Relaxed surfaces of ZrSnNa2Te4 (P2/c)

Miller indices refer to the conventional cell with roughly a = 7.7 Å, b = 8.9 Å, c = 7.5 Å, beta = 109.9°. A slab's termination, or an adsorbate's site, needn't be the most stable one. Unless it was free, the lattice is the bulk crystal's, which may come from another functional.

A (10-1) slab with CO added as an adsorbate (CNa8OSn4Te16Zr4), relaxed in r2SCAN+rVV10 with the first 16 atoms held:
34
Lattice="0 8.8135 0 -8.8197 0 0 0 0 24.6759" pbc="T T F"
Te -7.909 3.005 6.142
Te -3.197 3.053 6.347
Na -5.534 5.383 6.339
Te -3.075 7.858 6.386
Sn -5.504 1.086 6.525
Na -1.117 5.365 6.552
Te -7.933 7.819 6.575
Zr -1.126 1.152 6.867
Na -7.737 3.363 9.258
Zr -7.695 7.654 9.443
Sn -3.336 7.718 9.404
Te -5.676 0.976 9.472
Na -3.392 3.366 9.468
Te -5.66 5.692 9.468
Te -1.046 1.027 9.629
Te -1.038 5.655 9.778
Te -7.75 7.765 12.395
Te -7.742 3.587 12.53
Na -5.418 1.244 12.719
Te -3.119 3.602 12.714
Sn -5.455 5.694 12.736
Zr -1.085 5.739 12.723
Te -3.123 7.727 12.704
Na -1.034 1.249 12.886
Zr -7.645 3.399 15.366
Te -0.878 5.603 15.587
Na -7.676 8.017 15.607
Sn -3.278 3.501 15.65
Te -5.691 5.57 15.74
Na -3.255 7.976 15.838
Te -5.586 1.501 15.89
Te -0.908 1.519 16.003
C -7.745 3.736 17.668
O -7.804 3.898 18.789

A (10-1) slab with CO added as an adsorbate (CNa8OSn4Te16Zr4), relaxed in r2SCAN+rVV10 with the first 16 atoms held:
34
Lattice="0 8.8135 0 -8.8197 0 0 0 0 24.6759" pbc="T T F"
Te -7.909 3.005 6.142
Te -3.197 3.053 6.347
Na -5.534 5.383 6.339
Te -3.075 7.858 6.386
Sn -5.504 1.086 6.525
Na -1.117 5.365 6.552
Te -7.933 7.819 6.575
Zr -1.126 1.152 6.867
Na -7.737 3.363 9.258
Zr -7.695 7.654 9.443
Sn -3.336 7.718 9.404
Te -5.676 0.976 9.472
Na -3.392 3.366 9.468
Te -5.66 5.692 9.468
Te -1.046 1.027 9.629
Te -1.038 5.655 9.778
Te -7.775 7.791 12.391
Te -7.763 3.587 12.541
Na -5.422 1.257 12.708
Te -3.138 3.64 12.715
Zr -1.127 5.794 12.724
Te -3.156 7.76 12.687
Sn -5.476 5.722 12.77
Na -1.075 1.265 12.917
Zr -7.683 3.462 15.296
Te -0.882 5.623 15.574
Na -7.701 8.066 15.605
Sn -3.32 3.527 15.653
Te -5.617 1.551 15.834
Te -5.753 5.585 15.786
Na -3.211 8.038 15.815
Te -0.899 1.608 16.038
C -3.973 7.973 18.283
O -4.432 7.99 19.309
